Relaxed structures from a DFT study of Rh(CH3C(O)CHC(CH2)O)(acac) adsorbed on Rh(111) precovered with 2.5 I per nm²

They can include metastable forms and reference structures, such as a clean host or a free molecule. Learned potentials proposed many of the starting structures, and made any amorphous part.

A slab (C10H13I4O4Rh101), relaxed in rev-vdW-DF2 with the first 50 atoms held:
132
Lattice="13.4753 0 0 -6.7377 11.67 0 0 0 25" pbc="T T F"
Rh 0 1.556 6
Rh 2.695 1.556 6
Rh 5.39 1.556 6
Rh 8.085 1.556 6
Rh 10.78 1.556 6
Rh -1.347 3.89 6
Rh 1.348 3.89 6
Rh 4.043 3.89 6
Rh 6.738 3.89 6
Rh 9.433 3.89 6
Rh -2.695 6.224 6
Rh 0 6.224 6
Rh 2.695 6.224 6
Rh 5.39 6.224 6
Rh 8.085 6.224 6
Rh -4.043 8.558 6
Rh -1.347 8.558 6
Rh 1.348 8.558 6
Rh 4.043 8.558 6
Rh 6.738 8.558 6
Rh -5.39 10.892 6
Rh -2.695 10.892 6
Rh 0 10.892 6
Rh 2.695 10.892 6
Rh 5.39 10.892 6
Rh 1.348 0.778 8.2
Rh 4.043 0.778 8.2
Rh 6.738 0.778 8.2
Rh 9.433 0.778 8.2
Rh 12.128 0.778 8.2
Rh 0 3.112 8.2
Rh 2.695 3.112 8.2
Rh 5.39 3.112 8.2
Rh 8.085 3.112 8.2
Rh 10.78 3.112 8.2
Rh -1.347 5.446 8.2
Rh 1.348 5.446 8.2
Rh 4.043 5.446 8.2
Rh 6.738 5.446 8.2
Rh 9.433 5.446 8.2
Rh -2.695 7.78 8.2
Rh 0 7.78 8.2
Rh 2.695 7.78 8.2
Rh 5.39 7.78 8.2
Rh 8.085 7.78 8.2
Rh -4.043 10.114 8.2
Rh -1.347 10.114 8.2
Rh 1.348 10.114 8.2
Rh 4.043 10.114 8.2
Rh 6.738 10.114 8.2
Rh -1.341 2.336 10.35
Rh 8.082 9.329 10.347
Rh 2.699 0.003 10.382
Rh 5.388 0.002 10.369
Rh 10.784 0.008 10.377
Rh 1.331 2.323 10.384
Rh 4.043 2.333 10.364
Rh 6.736 2.334 10.354
Rh 9.426 2.328 10.352
Rh -2.687 4.665 10.371
Rh 0.007 4.673 10.377
Rh 2.694 4.673 10.361
Rh 5.386 4.669 10.39
Rh 8.087 4.663 10.362
Rh -4.028 6.993 10.37
Rh -1.353 6.999 10.407
Rh 1.344 6.994 10.382
Rh 4.045 7.009 10.36
Rh 6.732 7.001 10.359
Rh -2.69 9.332 10.356
Rh 0 9.332 10.356
Rh 2.706 9.336 10.362
Rh 5.382 9.357 10.388
Rh 1.344 11.663 10.395
Rh 6.719 11.662 10.383
Rh 2.687 1.512 12.544
Rh 10.762 1.587 12.489
Rh -1.316 3.879 12.516
Rh 1.343 3.909 12.524
Rh 4.059 3.903 12.532
Rh 9.424 3.889 12.507
Rh 8.082 6.241 12.508
Rh -4.068 8.543 12.518
Rh -1.362 8.536 12.541
Rh 1.355 8.578 12.513
Rh 6.76 8.574 12.513
Rh -5.387 10.862 12.502
Rh 0.035 10.886 12.55
Rh 2.7 10.902 12.538
Rh -0.021 1.55 12.573
Rh 8.101 1.549 12.557
Rh 5.384 1.553 12.551
Rh 6.747 3.924 12.562
Rh 2.691 6.25 12.555
Rh 5.427 6.232 12.563
Rh 0.019 6.258 12.623
Rh 4.046 8.589 12.567
Rh -2.742 10.897 12.552
Rh -2.726 6.208 12.664
Rh 5.386 10.912 12.799
O -0.633 1.34 14.711
I 6.756 2.357 14.728
I 2.667 3.065 14.721
I -1.435 10.095 14.748
O -0.898 4.091 14.756
C -1.136 5.39 14.779
C -2.482 5.94 14.85
C 0.016 6.252 14.763
I 4.111 6.987 14.772
C 5.996 11.658 14.789
Rh 11.24 2.579 14.901
C 4.733 10.966 14.903
H -5.33 11.358 14.922
H 0.943 5.783 15.105
H -0.141 7.271 15.128
H -2.517 6.994 15.15
H 4.82 9.916 15.201
O 9.765 3.902 15.335
C 9.845 5.178 15.275
C 3.475 11.551 15.32
O 9.996 1.132 15.45
H 2.424 9.661 15.445
H 7.163 9.923 15.371
C -6.26 11.02 15.414
H 7.72 5.435 15.496
H 8.648 6.972 15.479
C 8.653 5.925 15.81
H 1.439 11.112 15.834
C 2.43 10.651 15.922
H -6.205 11.341 16.471
H 8.695 5.896 16.913
H 2.657 10.52 16.996

A slab (C10H13I4O4Rh101), relaxed in rev-vdW-DF2 with the first 50 atoms held:
132
Lattice="13.4753 0 0 -6.7377 11.67 0 0 0 25" pbc="T T F"
Rh 0 1.556 6
Rh 2.695 1.556 6
Rh 5.39 1.556 6
Rh 8.085 1.556 6
Rh 10.78 1.556 6
Rh -1.347 3.89 6
Rh 1.348 3.89 6
Rh 4.043 3.89 6
Rh 6.738 3.89 6
Rh 9.433 3.89 6
Rh -2.695 6.224 6
Rh 0 6.224 6
Rh 2.695 6.224 6
Rh 5.39 6.224 6
Rh 8.085 6.224 6
Rh -4.043 8.558 6
Rh -1.347 8.558 6
Rh 1.348 8.558 6
Rh 4.043 8.558 6
Rh 6.738 8.558 6
Rh -5.39 10.892 6
Rh -2.695 10.892 6
Rh 0 10.892 6
Rh 2.695 10.892 6
Rh 5.39 10.892 6
Rh 1.348 0.778 8.2
Rh 4.043 0.778 8.2
Rh 6.738 0.778 8.2
Rh 9.433 0.778 8.2
Rh 12.128 0.778 8.2
Rh 0 3.112 8.2
Rh 2.695 3.112 8.2
Rh 5.39 3.112 8.2
Rh 8.085 3.112 8.2
Rh 10.78 3.112 8.2
Rh -1.347 5.446 8.2
Rh 1.348 5.446 8.2
Rh 4.043 5.446 8.2
Rh 6.738 5.446 8.2
Rh 9.433 5.446 8.2
Rh -2.695 7.78 8.2
Rh 0 7.78 8.2
Rh 2.695 7.78 8.2
Rh 5.39 7.78 8.2
Rh 8.085 7.78 8.2
Rh -4.043 10.114 8.2
Rh -1.347 10.114 8.2
Rh 1.348 10.114 8.2
Rh 4.043 10.114 8.2
Rh 6.738 10.114 8.2
Rh 6.737 2.333 10.35
Rh 10.78 4.664 10.348
Rh 2.693 0.005 10.388
Rh 5.398 0.009 10.368
Rh 10.782 -0.001 10.351
Rh -1.339 2.338 10.372
Rh 1.342 2.323 10.383
Rh 4.035 2.337 10.401
Rh 9.436 2.326 10.382
Rh -0.002 4.669 10.37
Rh 2.694 4.668 10.359
Rh 5.39 4.665 10.371
Rh 8.082 4.659 10.363
Rh -4.039 7.004 10.35
Rh -1.35 7.009 10.37
Rh 1.353 7.005 10.388
Rh 4.04 7.002 10.355
Rh 6.731 6.997 10.367
Rh -5.387 9.342 10.371
Rh 0.003 9.328 10.38
Rh 2.673 9.32 10.384
Rh -2.695 9.356 10.352
Rh 5.384 9.354 10.369
Rh -6.72 11.666 10.389
Rh 1.337 11.663 10.375
Rh 5.389 1.566 12.535
Rh 10.747 1.561 12.523
Rh 1.329 3.893 12.521
Rh 4.019 3.873 12.546
Rh 9.418 3.889 12.536
Rh -2.703 6.25 12.549
Rh 0.002 6.234 12.514
Rh 2.667 6.245 12.547
Rh 8.072 6.242 12.507
Rh -4.046 8.528 12.507
Rh -1.382 8.542 12.519
Rh 4.05 8.567 12.52
Rh 6.73 8.551 12.51
Rh -2.666 10.903 12.514
Rh 2.705 10.887 12.494
Rh 8.103 1.542 12.553
Rh 0.02 1.576 12.554
Rh 2.676 1.566 12.632
Rh -1.331 3.912 12.573
Rh 6.749 3.914 12.555
Rh 5.432 6.258 12.554
Rh 5.398 10.845 12.567
Rh 0.007 10.865 12.57
Rh -5.364 10.835 12.669
Rh 1.353 8.563 12.8
I 12.023 0.84 14.746
I 6.793 2.324 14.746
I 10.639 4.735 14.73
I 4.096 5.476 14.74
O -0.047 10.264 14.727
O -2.59 11.279 14.715
C 2.657 1.42 14.767
C 1.097 9.542 14.783
C -3.853 11.665 14.782
C 1.135 8.107 14.937
C -4.946 10.715 14.87
H 2.33 11.325 14.869
Rh -1.865 9.404 14.954
H 1.68 1.747 15.139
H 3.502 2.014 15.129
H 2.121 7.717 15.205
H -5.891 11.15 15.206
H 0.859 5.287 15.34
H 6.539 9.008 15.335
C -4.794 9.334 15.276
H 3.194 9.802 15.29
O -3.7 8.681 15.359
C 2.24 10.34 15.363
C 0.063 7.287 15.453
H 7.545 7.535 15.569
O -1.147 7.66 15.57
C 7.463 8.61 15.781
C 0.426 5.971 16.089
H 2.014 10.537 16.428
H -0.461 5.509 16.534
H 1.188 6.131 16.869
H 7.411 8.743 16.877

A slab (C10H13I4O4Rh101), relaxed in rev-vdW-DF2 with the first 50 atoms held:
132
Lattice="13.4753 0 0 -6.7377 11.67 0 0 0 25" pbc="T T F"
Rh 0 1.556 6
Rh 2.695 1.556 6
Rh 5.39 1.556 6
Rh 8.085 1.556 6
Rh 10.78 1.556 6
Rh -1.347 3.89 6
Rh 1.348 3.89 6
Rh 4.043 3.89 6
Rh 6.738 3.89 6
Rh 9.433 3.89 6
Rh -2.695 6.224 6
Rh 0 6.224 6
Rh 2.695 6.224 6
Rh 5.39 6.224 6
Rh 8.085 6.224 6
Rh -4.043 8.558 6
Rh -1.347 8.558 6
Rh 1.348 8.558 6
Rh 4.043 8.558 6
Rh 6.738 8.558 6
Rh -5.39 10.892 6
Rh -2.695 10.892 6
Rh 0 10.892 6
Rh 2.695 10.892 6
Rh 5.39 10.892 6
Rh 1.348 0.778 8.2
Rh 4.043 0.778 8.2
Rh 6.738 0.778 8.2
Rh 9.433 0.778 8.2
Rh 12.128 0.778 8.2
Rh 0 3.112 8.2
Rh 2.695 3.112 8.2
Rh 5.39 3.112 8.2
Rh 8.085 3.112 8.2
Rh 10.78 3.112 8.2
Rh -1.347 5.446 8.2
Rh 1.348 5.446 8.2
Rh 4.043 5.446 8.2
Rh 6.738 5.446 8.2
Rh 9.433 5.446 8.2
Rh -2.695 7.78 8.2
Rh 0 7.78 8.2
Rh 2.695 7.78 8.2
Rh 5.39 7.78 8.2
Rh 8.085 7.78 8.2
Rh -4.043 10.114 8.2
Rh -1.347 10.114 8.2
Rh 1.348 10.114 8.2
Rh 4.043 10.114 8.2
Rh 6.738 10.114 8.2
Rh 0 9.342 10.346
Rh 5.38 0.001 10.388
Rh 8.074 0.003 10.369
Rh 10.789 0 10.361
Rh -1.344 2.335 10.39
Rh 1.349 2.331 10.357
Rh 4.043 2.326 10.362
Rh 6.729 2.335 10.406
Rh 9.428 2.339 10.368
Rh -2.693 4.666 10.354
Rh -0.001 4.684 10.377
Rh 2.697 4.68 10.377
Rh 5.387 4.666 10.361
Rh 8.081 4.659 10.375
Rh -1.346 6.995 10.369
Rh 1.358 7.01 10.372
Rh 4.04 7 10.401
Rh 6.731 7.001 10.36
Rh 9.425 6.995 10.385
Rh -5.393 9.339 10.363
Rh -2.689 9.333 10.38
Rh 2.71 9.348 10.356
Rh 5.374 9.332 10.382
Rh -6.732 11.663 10.357
Rh -4.029 11.652 10.38
Rh 2.702 1.564 12.503
Rh 8.054 1.587 12.542
Rh 10.805 1.576 12.529
Rh 1.353 3.855 12.501
Rh 4.022 3.868 12.522
Rh 5.355 6.229 12.548
Rh -1.34 8.54 12.492
Rh -4.049 8.551 12.519
Rh 1.374 8.619 12.48
Rh 6.722 8.553 12.517
Rh 0.002 10.894 12.529
Rh 2.724 10.893 12.519
Rh 0.014 1.574 12.56
Rh -1.319 3.887 12.559
Rh 6.713 3.853 12.562
Rh 9.43 3.905 12.555
Rh 0.009 6.234 12.57
Rh -2.7 6.256 12.556
Rh 8.094 6.263 12.553
Rh -5.373 10.866 12.561
Rh 5.392 10.864 12.56
Rh 5.357 1.547 12.65
Rh 2.662 6.17 12.704
Rh 4.014 8.519 12.68
Rh -2.703 10.846 12.71
O 1.925 9.065 14.496
C 3.067 8.294 14.647
I 9.419 0.88 14.728
C 5.267 1.074 14.715
I -2.63 4.732 14.742
O 0.383 6.624 14.738
C 2.866 6.84 14.746
O -0.322 10.664 14.729
C -1.511 11.276 14.74
I 0.043 0.066 14.761
I 6.708 5.443 14.752
C 1.632 6.114 14.818
Rh -0.046 8.644 14.801
C -2.748 10.559 14.924
H 0.889 4.085 15.013
H 4.363 1.542 15.124
H 6.191 1.481 15.146
H 3.721 6.31 15.177
H -3.61 11.18 15.186
H 2.628 4.278 15.413
C -2.853 9.198 15.409
C 1.64 4.753 15.473
O -1.901 8.351 15.479
H -5.011 9.211 15.51
H 4.215 9.942 15.463
H 4.972 8.338 15.675
C 4.018 8.885 15.673
H -4.232 7.663 15.987
C -4.152 8.757 16.023
H 1.357 4.88 16.534
H 3.559 8.804 16.677
H -4.174 9.075 17.081
